Relaxed structures from a DFT study of Nb on W's site in free-standing monolayer WSe2 (2H) under 4% biaxial tension

They can include metastable forms and reference structures, such as a clean host or a free molecule. Learned potentials proposed many of the starting structures, and made any amorphous part.

A slab (NbSe72W35, charge +2, net moment 1 μB), relaxed in HSE06:
108
Lattice="20.5122 0 0 -10.2561 17.7641 0 0 0 19" pbc="T T F"
Se -0.006 2.044 7.877
Se 3.425 1.977 7.886
Se 6.842 1.972 7.885
Se 10.253 1.976 7.882
Se 13.673 1.977 7.884
Se 17.095 1.969 7.895
Se 5.129 4.939 7.885
Se 8.55 4.936 7.882
Se 11.964 4.933 7.884
Se 15.378 4.94 7.882
Se -1.714 4.974 7.878
Se 1.718 4.956 7.887
Se -3.42 7.902 7.882
Se 0 7.91 7.881
Se 3.423 7.905 7.879
Se 6.838 7.891 7.882
Se 10.254 7.895 7.884
Se 13.676 7.895 7.88
Se 5.12 10.849 7.881
Se 11.967 10.848 7.882
Se -5.123 10.851 7.882
Se -1.703 10.859 7.879
Se 1.707 10.854 7.881
Se 8.549 10.852 7.884
Se -6.804 13.792 7.877
Se -3.406 13.809 7.882
Se -0.002 13.815 7.88
Se 3.41 13.811 7.883
Se 6.807 13.788 7.875
Se 10.253 13.82 7.895
Se -8.489 16.736 7.877
Se 8.496 16.747 7.889
Se -5.104 16.774 7.887
Se -1.698 16.775 7.879
Se 1.699 16.773 7.881
Se 5.089 16.765 7.875
Nb 0.025 0.014 9.5
W 10.258 0.002 9.5
W 13.657 0 9.5
W -1.714 3.019 9.5
W 1.717 2.979 9.5
W 5.131 2.963 9.5
W 8.546 2.965 9.5
W 11.961 2.957 9.5
W 15.389 2.964 9.5
W 0.002 5.942 9.5
W 3.425 5.941 9.5
W 6.841 5.918 9.5
W 10.258 5.923 9.5
W 13.671 5.926 9.5
W 17.084 5.93 9.5
W -5.127 8.882 9.5
W -1.71 8.893 9.5
W 1.712 8.885 9.5
W 5.131 8.882 9.5
W 8.541 8.88 9.5
W 11.969 8.876 9.5
W -3.409 11.836 9.5
W 0.003 11.844 9.5
W 3.411 11.838 9.5
W 6.829 11.828 9.5
W 10.261 11.845 9.5
W 13.677 11.83 9.5
W -8.496 14.769 9.5
W -5.109 14.796 9.5
W -1.705 14.804 9.5
W 1.702 14.799 9.5
W 5.119 14.798 9.5
W 8.494 14.77 9.5
W 6.783 17.736 9.5
W -6.817 17.761 9.5
W -3.397 17.759 9.5
Se -0.007 2.044 11.124
Se 3.425 1.977 11.115
Se 6.842 1.972 11.116
Se 10.253 1.976 11.118
Se 13.673 1.977 11.115
Se 17.094 1.969 11.105
Se 5.129 4.939 11.116
Se 8.55 4.936 11.118
Se 11.964 4.933 11.116
Se 15.378 4.939 11.118
Se -1.714 4.974 11.122
Se 1.718 4.956 11.113
Se -3.42 7.902 11.117
Se 0 7.91 11.119
Se 3.423 7.905 11.121
Se 6.838 7.891 11.118
Se 10.254 7.895 11.116
Se 13.676 7.895 11.12
Se 5.12 10.849 11.119
Se 11.967 10.848 11.118
Se -5.122 10.851 11.117
Se -1.703 10.859 11.121
Se 1.707 10.855 11.119
Se 8.549 10.852 11.116
Se -6.804 13.792 11.123
Se -3.406 13.809 11.118
Se -0.002 13.815 11.119
Se 3.41 13.811 11.117
Se 6.807 13.788 11.125
Se 10.253 13.82 11.105
Se -8.489 16.736 11.124
Se 8.496 16.747 11.111
Se -5.104 16.774 11.114
Se -1.698 16.775 11.121
Se 1.699 16.773 11.119
Se 5.089 16.765 11.125

A slab (NbSe72W35, charge -1), relaxed in r2SCAN+rVV10:
108
Lattice="20.5869 0 0 -10.2934 17.8287 0 0 0 19" pbc="T T F"
Se 0.002 2.03 7.862
Se 3.43 1.978 7.889
Se 6.862 1.979 7.885
Se 10.292 1.98 7.88
Se 13.724 1.981 7.877
Se 17.16 1.981 7.881
Se -1.719 4.968 7.879
Se 1.719 4.965 7.883
Se 5.145 4.951 7.886
Se 8.576 4.952 7.883
Se 12.008 4.953 7.88
Se 15.44 4.955 7.879
Se -3.431 7.93 7.879
Se 0 7.928 7.88
Se 3.43 7.927 7.881
Se 6.861 7.923 7.883
Se 10.292 7.924 7.882
Se 13.724 7.925 7.882
Se -5.142 10.893 7.88
Se -1.714 10.895 7.879
Se 1.714 10.894 7.878
Se 5.142 10.891 7.877
Se 8.577 10.895 7.881
Se 12.011 10.895 7.883
Se -6.85 13.856 7.882
Se -3.426 13.863 7.881
Se -0.001 13.863 7.877
Se 3.426 13.862 7.875
Se 6.853 13.856 7.875
Se 10.297 13.869 7.883
Se -8.531 16.812 7.863
Se -5.131 16.833 7.882
Se -1.712 16.835 7.879
Se 1.71 16.835 7.874
Se 5.133 16.834 7.872
Se 8.54 16.814 7.858
Nb 0.003 0 9.5
W -1.718 2.992 9.499
W 1.72 2.99 9.504
W 5.147 2.97 9.506
W 8.579 2.97 9.503
W 12.009 2.971 9.498
W 15.441 2.971 9.496
W 6.861 5.942 9.504
W 10.293 5.943 9.502
W 13.724 5.943 9.499
W -3.434 5.954 9.5
W -0.001 5.953 9.502
W 3.432 5.952 9.504
W -5.145 8.916 9.501
W -1.715 8.918 9.501
W 1.715 8.917 9.501
W 5.143 8.915 9.501
W 8.577 8.914 9.502
W 12.008 8.914 9.501
W -6.853 11.878 9.502
W -3.427 11.883 9.501
W 0 11.885 9.499
W 3.428 11.883 9.497
W 6.853 11.879 9.498
W 10.293 11.887 9.5
W -8.561 14.843 9.502
W 8.564 14.843 9.497
W -5.136 14.851 9.503
W -1.711 14.854 9.5
W 1.713 14.854 9.496
W 5.138 14.853 9.494
W -6.841 17.819 9.505
W -3.42 17.823 9.504
W 0.001 17.826 9.498
W 3.422 17.824 9.494
W 6.843 17.821 9.494
Se -0.002 2.028 11.141
Se 3.428 1.978 11.121
Se 6.864 1.978 11.123
Se 10.296 1.979 11.119
Se 13.726 1.978 11.114
Se 17.158 1.978 11.112
Se -1.721 4.966 11.121
Se 1.718 4.966 11.124
Se 5.145 4.953 11.124
Se 8.578 4.952 11.122
Se 12.009 4.951 11.119
Se 15.44 4.952 11.117
Se -3.431 7.928 11.122
Se -0.001 7.929 11.123
Se 3.43 7.929 11.124
Se 6.861 7.925 11.121
Se 10.292 7.924 11.122
Se 13.725 7.924 11.12
Se -5.141 10.892 11.123
Se -1.713 10.896 11.121
Se 1.715 10.897 11.12
Se 5.141 10.894 11.121
Se 8.575 10.897 11.119
Se 12.009 10.896 11.12
Se -6.851 13.856 11.124
Se -3.424 13.863 11.122
Se 0.003 13.864 11.119
Se 3.428 13.865 11.116
Se 6.851 13.858 11.116
Se 10.292 13.87 11.117
Se -8.535 16.812 11.142
Se -5.13 16.832 11.126
Se -1.708 16.834 11.122
Se 1.714 16.835 11.117
Se 5.133 16.834 11.115
Se 8.536 16.814 11.135

A slab (NbSe72W35, charge -1), relaxed in HSE06:
108
Lattice="20.5122 0 0 -10.2561 17.7641 0 0 0 19" pbc="T T F"
Se 0.001 2.019 7.866
Se 3.417 1.972 7.891
Se 6.838 1.973 7.887
Se 10.255 1.974 7.884
Se 13.674 1.973 7.882
Se 17.097 1.973 7.886
Se -1.712 4.948 7.883
Se 1.713 4.947 7.885
Se 5.127 4.935 7.887
Se 8.546 4.934 7.886
Se 11.965 4.935 7.884
Se 15.385 4.936 7.884
Se -3.418 7.901 7.882
Se 0.001 7.9 7.883
Se 3.419 7.899 7.883
Se 6.837 7.895 7.886
Se 10.256 7.895 7.885
Se 13.675 7.896 7.885
Se -5.123 10.854 7.883
Se -1.708 10.856 7.883
Se 1.708 10.856 7.882
Se 5.124 10.852 7.881
Se 8.546 10.855 7.885
Se 11.967 10.856 7.886
Se -6.827 13.807 7.885
Se -3.414 13.814 7.884
Se 0 13.814 7.881
Se 3.414 13.813 7.88
Se 6.829 13.806 7.881
Se 10.258 13.819 7.888
Se -8.505 16.754 7.868
Se -5.114 16.773 7.885
Se -1.706 16.774 7.882
Se 1.705 16.774 7.879
Se 5.116 16.773 7.879
Se 8.509 16.754 7.864
Nb 0.001 0 9.5
W -1.713 2.98 9.499
W 1.714 2.98 9.502
W 5.129 2.961 9.503
W 8.548 2.96 9.501
W 11.965 2.96 9.498
W 15.384 2.961 9.497
W -3.421 5.932 9.499
W 0 5.932 9.501
W 3.421 5.931 9.502
W 6.838 5.922 9.502
W 10.256 5.921 9.5
W 13.675 5.922 9.499
W -5.126 8.884 9.5
W -1.708 8.886 9.5
W 1.709 8.886 9.5
W 5.126 8.883 9.5
W 8.547 8.882 9.5
W 11.966 8.881 9.5
W -6.829 11.836 9.501
W -3.415 11.84 9.5
W 0.001 11.843 9.499
W 3.416 11.841 9.498
W 6.829 11.836 9.498
W 10.256 11.843 9.5
W -8.531 14.789 9.501
W -5.118 14.798 9.501
W -1.705 14.801 9.499
W 1.706 14.801 9.497
W 5.119 14.798 9.496
W 8.533 14.789 9.498
W -6.817 17.758 9.503
W -3.408 17.76 9.501
W 0.001 17.761 9.498
W 3.409 17.76 9.496
W 6.818 17.757 9.497
Se -0.001 2.019 11.135
Se 3.417 1.972 11.114
Se 6.839 1.972 11.117
Se 10.258 1.972 11.114
Se 13.675 1.972 11.111
Se 17.095 1.972 11.109
Se -1.713 4.948 11.116
Se 1.712 4.948 11.118
Se 5.128 4.936 11.117
Se 8.547 4.934 11.116
Se 11.966 4.934 11.114
Se 15.385 4.935 11.113
Se -3.418 7.9 11.117
Se 0 7.901 11.117
Se 3.418 7.901 11.118
Se 6.837 7.896 11.116
Se 10.256 7.895 11.116
Se 13.676 7.895 11.115
Se -5.123 10.853 11.118
Se -1.707 10.857 11.117
Se 1.709 10.857 11.116
Se 5.123 10.854 11.116
Se 8.545 10.857 11.114
Se 11.966 10.856 11.115
Se -6.827 13.806 11.118
Se -3.413 13.813 11.117
Se 0.002 13.815 11.115
Se 3.415 13.814 11.113
Se 6.827 13.808 11.114
Se 10.256 13.819 11.112
Se -8.507 16.754 11.136
Se -5.114 16.773 11.119
Se -1.703 16.774 11.117
Se 1.707 16.774 11.114
Se 5.115 16.773 11.113
Se 8.507 16.754 11.132

A slab (NbSe72W35, charge -2, net moment 1 μB), relaxed in r2SCAN+rVV10:
108
Lattice="20.5869 0 0 -10.2934 17.8287 0 0 0 19" pbc="T T F"
Se 0.001 2.028 7.864
Se 3.429 1.977 7.891
Se 6.861 1.979 7.889
Se 10.292 1.981 7.885
Se 13.725 1.981 7.882
Se 17.16 1.98 7.883
Se 5.144 4.95 7.89
Se -1.719 4.965 7.883
Se 1.718 4.963 7.886
Se 8.576 4.952 7.887
Se 12.007 4.953 7.884
Se 15.441 4.953 7.884
Se -3.432 7.928 7.883
Se 0 7.926 7.885
Se 3.431 7.926 7.885
Se 6.861 7.922 7.887
Se 10.292 7.924 7.885
Se 13.724 7.925 7.886
Se -5.143 10.892 7.883
Se -1.714 10.894 7.884
Se 1.714 10.894 7.883
Se 5.142 10.891 7.881
Se 8.577 10.896 7.885
Se 12.009 10.896 7.886
Se -6.85 13.857 7.884
Se -3.427 13.863 7.885
Se 0 13.863 7.882
Se 3.427 13.863 7.88
Se 6.853 13.857 7.878
Se 10.296 13.87 7.884
Se -8.531 16.812 7.865
Se -5.131 16.833 7.885
Se -1.711 16.835 7.883
Se 1.711 16.836 7.879
Se 5.135 16.835 7.877
Se 8.541 16.815 7.861
Nb 0.003 -0.001 9.5
W -1.72 2.989 9.5
W 1.72 2.988 9.505
W 5.144 2.968 9.506
W 8.578 2.971 9.504
W 12.009 2.971 9.5
W 15.444 2.969 9.498
W -0.001 5.95 9.503
W 6.861 5.941 9.505
W 10.292 5.943 9.503
W 13.724 5.942 9.501
W -3.433 5.952 9.501
W 3.43 5.951 9.505
W -5.145 8.915 9.502
W -1.716 8.916 9.502
W 1.715 8.916 9.502
W 5.143 8.915 9.502
W 8.577 8.915 9.502
W 12.007 8.914 9.502
W -6.854 11.88 9.502
W -3.429 11.882 9.502
W 0 11.885 9.5
W 3.429 11.883 9.499
W 6.853 11.881 9.498
W 10.292 11.89 9.5
W -8.562 14.843 9.502
W 8.565 14.844 9.497
W -5.138 14.852 9.503
W -1.711 14.855 9.501
W 1.713 14.855 9.497
W 5.14 14.854 9.495
W -6.841 17.82 9.505
W -3.42 17.822 9.504
W 0.001 17.826 9.5
W 3.423 17.824 9.496
W 6.845 17.823 9.495
Se -0.002 2.026 11.139
Se 3.428 1.976 11.12
Se 6.863 1.978 11.12
Se 10.295 1.979 11.117
Se 13.726 1.978 11.113
Se 17.158 1.977 11.112
Se -1.72 4.964 11.12
Se 1.717 4.963 11.122
Se 5.144 4.951 11.121
Se 8.578 4.952 11.121
Se 12.009 4.951 11.118
Se 15.441 4.951 11.116
Se -3.432 7.928 11.12
Se -0.001 7.927 11.12
Se 3.431 7.928 11.122
Se 6.861 7.925 11.119
Se 10.292 7.924 11.12
Se 13.724 7.924 11.117
Se -5.143 10.892 11.121
Se -1.713 10.895 11.119
Se 1.715 10.896 11.118
Se 5.142 10.894 11.119
Se 8.576 10.898 11.116
Se 12.008 10.897 11.117
Se -6.852 13.856 11.121
Se -3.425 13.863 11.119
Se 0.003 13.864 11.117
Se 3.429 13.865 11.114
Se 6.852 13.859 11.114
Se 10.292 13.871 11.115
Se -8.535 16.812 11.139
Se -5.131 16.832 11.123
Se -1.708 16.834 11.121
Se 1.714 16.835 11.116
Se 5.135 16.835 11.114
Se 8.537 16.815 11.133

A slab (NbSe72W35, charge +1), relaxed in rev-vdW-DF2:
108
Lattice="20.6193 0 0 -10.3097 17.8569 0 0 0 19" pbc="T T F"
Se -0.001 2.042 7.859
Se 3.437 1.984 7.872
Se 6.878 1.984 7.867
Se 10.31 1.983 7.867
Se 13.742 1.983 7.871
Se 17.182 1.983 7.876
Se -1.725 4.989 7.867
Se 1.724 4.989 7.865
Se 5.157 4.964 7.864
Se 8.593 4.96 7.865
Se 12.028 4.96 7.867
Se 15.462 4.963 7.868
Se -3.438 7.947 7.863
Se 3.438 7.948 7.861
Se 6.874 7.937 7.865
Se 10.31 7.935 7.866
Se 13.746 7.936 7.867
Se 0 7.952 7.862
Se -5.147 10.907 7.865
Se -1.716 10.916 7.864
Se 1.715 10.916 7.864
Se 5.146 10.908 7.865
Se 8.589 10.91 7.87
Se 12.03 10.909 7.87
Se -6.852 13.869 7.87
Se -3.424 13.882 7.866
Se 0 13.886 7.867
Se 3.424 13.883 7.868
Se 6.851 13.87 7.872
Se 10.309 13.888 7.877
Se -8.541 16.834 7.861
Se 8.539 16.835 7.863
Se -5.127 16.855 7.869
Se -1.708 16.86 7.866
Se 1.709 16.86 7.868
Se 5.126 16.856 7.873
Nb 0 0 9.5
W -1.722 3.008 9.499
W 1.721 3.008 9.496
W 5.154 2.976 9.497
W 8.593 2.977 9.5
W 12.026 2.976 9.502
W 15.465 2.976 9.502
W -3.443 5.969 9.499
W 0 5.974 9.497
W 3.443 5.97 9.496
W 6.874 5.954 9.497
W 10.31 5.952 9.5
W 13.745 5.954 9.501
W -5.153 8.93 9.5
W -1.718 8.937 9.499
W 1.718 8.936 9.498
W 5.153 8.93 9.499
W 8.591 8.926 9.5
W 12.028 8.926 9.501
W -6.862 11.891 9.502
W -3.43 11.901 9.501
W 0 11.905 9.502
W 3.43 11.901 9.502
W 6.861 11.89 9.502
W 10.31 11.905 9.502
W -8.566 14.862 9.502
W -5.137 14.87 9.501
W -1.712 14.877 9.503
W 1.711 14.877 9.504
W 5.136 14.87 9.505
W 8.565 14.862 9.503
W -6.844 17.844 9.499
W 6.844 17.844 9.503
W -3.419 17.854 9.5
W 0 17.855 9.503
W 3.418 17.854 9.504
Se 0.001 2.044 11.137
Se 3.436 1.986 11.122
Se 6.876 1.985 11.131
Se 10.309 1.985 11.136
Se 13.743 1.985 11.135
Se 17.184 1.985 11.126
Se -1.723 4.989 11.129
Se 1.725 4.989 11.127
Se 5.156 4.964 11.128
Se 8.591 4.961 11.133
Se 12.027 4.961 11.135
Se 15.463 4.964 11.132
Se -3.437 7.947 11.135
Se 3.437 7.946 11.134
Se 6.873 7.935 11.133
Se 10.309 7.935 11.134
Se 13.747 7.936 11.135
Se 0 7.95 11.134
Se -5.146 10.906 11.138
Se -1.716 10.914 11.137
Se 1.715 10.913 11.137
Se 5.146 10.905 11.138
Se 8.589 10.908 11.133
Se 12.03 10.908 11.133
Se -6.852 13.87 11.133
Se -3.425 13.881 11.138
Se -0.001 13.885 11.139
Se 3.424 13.881 11.14
Se 6.852 13.869 11.135
Se 10.31 13.888 11.128
Se -8.54 16.836 11.139
Se 8.541 16.836 11.141
Se -5.129 16.857 11.131
Se -1.71 16.861 11.138
Se 1.708 16.861 11.14
Se 5.127 16.856 11.136

A slab (NbSe72W35, net moment 1 μB), relaxed in rev-vdW-DF2:
108
Lattice="20.6193 0 0 -10.3097 17.8569 0 0 0 19" pbc="T T F"
Se 0 2.036 7.858
Se 3.435 1.983 7.875
Se 6.876 1.983 7.867
Se 10.31 1.983 7.863
Se 13.744 1.984 7.865
Se 17.186 1.983 7.874
Se -1.723 4.984 7.866
Se 1.722 4.982 7.868
Se 5.154 4.962 7.867
Se 8.591 4.961 7.865
Se 12.028 4.961 7.864
Se 15.464 4.963 7.865
Se -3.436 7.945 7.861
Se 0 7.948 7.862
Se 3.436 7.944 7.862
Se 6.872 7.937 7.864
Se 10.309 7.936 7.864
Se 13.747 7.937 7.864
Se -5.147 10.908 7.86
Se -1.715 10.914 7.86
Se 1.716 10.913 7.861
Se 5.147 10.908 7.861
Se 8.589 10.911 7.866
Se 12.03 10.911 7.866
Se -6.855 13.874 7.866
Se -3.426 13.882 7.861
Se 0 13.885 7.86
Se 3.427 13.882 7.86
Se 6.856 13.874 7.866
Se 10.311 13.89 7.873
Se -8.546 16.839 7.858
Se 8.547 16.839 7.857
Se -5.133 16.857 7.866
Se -1.711 16.86 7.86
Se 1.711 16.86 7.86
Se 5.132 16.857 7.864
Nb 0.001 -0.001 9.502
W -1.719 3.005 9.5
W 1.72 3.003 9.501
W 5.155 2.976 9.5
W 8.593 2.976 9.498
W 12.027 2.975 9.497
W 15.465 2.976 9.498
W -3.441 5.967 9.498
W -0.001 5.971 9.5
W 3.44 5.967 9.5
W 6.873 5.953 9.499
W 10.309 5.953 9.498
W 13.746 5.954 9.498
W -5.153 8.93 9.498
W -1.717 8.935 9.498
W 1.717 8.935 9.498
W 5.152 8.93 9.499
W 8.59 8.928 9.498
W 12.028 8.927 9.498
W -6.861 11.894 9.498
W -3.43 11.901 9.497
W 0 11.904 9.497
W 3.431 11.901 9.497
W 6.861 11.893 9.498
W 10.309 11.905 9.499
W -8.568 14.866 9.499
W -5.138 14.872 9.498
W -1.712 14.877 9.497
W 1.713 14.876 9.497
W 5.139 14.872 9.497
W 8.57 14.866 9.499
W -6.849 17.844 9.5
W 6.848 17.843 9.499
W -3.421 17.852 9.498
W 0 17.854 9.497
W 3.422 17.853 9.497
Se -0.001 2.037 11.143
Se 3.436 1.983 11.126
Se 6.877 1.982 11.131
Se 10.31 1.983 11.132
Se 13.744 1.983 11.13
Se 17.184 1.983 11.124
Se -1.723 4.985 11.132
Se 1.722 4.983 11.133
Se 5.155 4.962 11.132
Se 8.592 4.96 11.132
Se 12.028 4.96 11.132
Se 15.464 4.963 11.131
Se -3.437 7.946 11.135
Se 0 7.949 11.136
Se 3.436 7.945 11.136
Se 6.872 7.937 11.133
Se 10.309 7.936 11.132
Se 13.747 7.937 11.132
Se -5.147 10.908 11.135
Se -1.715 10.914 11.135
Se 1.716 10.914 11.135
Se 5.147 10.908 11.135
Se 8.589 10.911 11.131
Se 12.03 10.911 11.13
Se -6.854 13.873 11.131
Se -3.425 13.882 11.134
Se 0.001 13.885 11.134
Se 3.426 13.883 11.134
Se 6.855 13.873 11.13
Se 10.31 13.89 11.125
Se -8.544 16.837 11.143
Se 8.545 16.838 11.143
Se -5.132 16.856 11.132
Se -1.71 16.86 11.135
Se 1.711 16.86 11.134
Se 5.131 16.857 11.131

A slab (NbSe72W35, charge -1), relaxed in rev-vdW-DF2:
108
Lattice="20.6193 0 0 -10.3097 17.8569 0 0 0 19" pbc="T T F"
Se 0.001 2.028 7.846
Se -8.549 16.841 7.848
Se 8.553 16.841 7.846
Se 3.433 1.98 7.871
Se 6.873 1.982 7.867
Se 10.309 1.983 7.865
Se 13.747 1.983 7.864
Se 17.188 1.981 7.868
Se -1.721 4.975 7.863
Se 1.721 4.973 7.866
Se 5.153 4.96 7.868
Se 8.59 4.96 7.867
Se 12.028 4.961 7.866
Se 15.466 4.962 7.865
Se -3.436 7.943 7.864
Se 0 7.942 7.864
Se 3.435 7.941 7.865
Se 6.871 7.937 7.868
Se 10.309 7.938 7.867
Se 13.747 7.939 7.866
Se -5.149 10.911 7.864
Se -1.716 10.913 7.864
Se 1.717 10.913 7.864
Se 5.149 10.91 7.864
Se 8.59 10.914 7.868
Se 12.029 10.915 7.868
Se -6.861 13.88 7.866
Se -3.431 13.885 7.865
Se 0 13.886 7.863
Se 3.431 13.885 7.863
Se 6.863 13.879 7.864
Se 10.311 13.894 7.87
Se -5.14 16.86 7.865
Se -1.713 16.861 7.863
Se 1.714 16.861 7.862
Se 5.142 16.86 7.862
Nb 0.001 -0.001 9.5
W -1.718 2.996 9.498
W 1.72 2.994 9.5
W 5.153 2.975 9.501
W 8.592 2.975 9.5
W 12.029 2.975 9.498
W 15.467 2.976 9.497
W -3.437 5.963 9.499
W 0 5.964 9.5
W 3.437 5.962 9.501
W 6.871 5.952 9.501
W 10.309 5.953 9.5
W 13.748 5.954 9.499
W -5.152 8.931 9.5
W -1.717 8.933 9.5
W 1.717 8.932 9.501
W 5.151 8.93 9.501
W 8.59 8.93 9.502
W 12.028 8.93 9.501
W -6.863 11.899 9.501
W -3.432 11.903 9.5
W 0 11.904 9.5
W 3.432 11.903 9.5
W 6.863 11.899 9.501
W 10.309 11.907 9.502
W -8.574 14.869 9.502
W -5.144 14.875 9.501
W -1.713 14.878 9.5
W 1.715 14.877 9.498
W 5.145 14.876 9.498
W 8.576 14.87 9.5
W -6.854 17.847 9.501
W 6.856 17.846 9.498
W -3.425 17.851 9.5
W 0.001 17.854 9.498
W 3.428 17.852 9.497
Se 3.432 1.981 11.131
Se 6.874 1.982 11.134
Se 10.311 1.983 11.133
Se 13.748 1.982 11.13
Se 17.187 1.981 11.127
Se -1.722 4.974 11.135
Se 1.72 4.973 11.136
Se 5.153 4.96 11.135
Se 8.591 4.96 11.134
Se 12.029 4.96 11.133
Se 15.467 4.96 11.132
Se -3.436 7.942 11.136
Se 0 7.942 11.136
Se 3.435 7.941 11.137
Se 6.871 7.937 11.135
Se 10.31 7.938 11.135
Se 13.748 7.937 11.134
Se -5.149 10.911 11.137
Se -1.716 10.913 11.136
Se 1.716 10.913 11.136
Se 5.149 10.911 11.137
Se 8.589 10.915 11.135
Se 12.029 10.915 11.134
Se -6.861 13.88 11.137
Se -3.429 13.885 11.136
Se 0.001 13.886 11.135
Se 3.431 13.886 11.135
Se 6.862 13.88 11.135
Se 10.309 13.895 11.132
Se -5.14 16.86 11.137
Se -1.712 16.861 11.136
Se 1.715 16.861 11.134
Se 5.141 16.861 11.134
Se -0.001 2.029 11.153
Se -8.551 16.842 11.154
Se 8.552 16.842 11.153
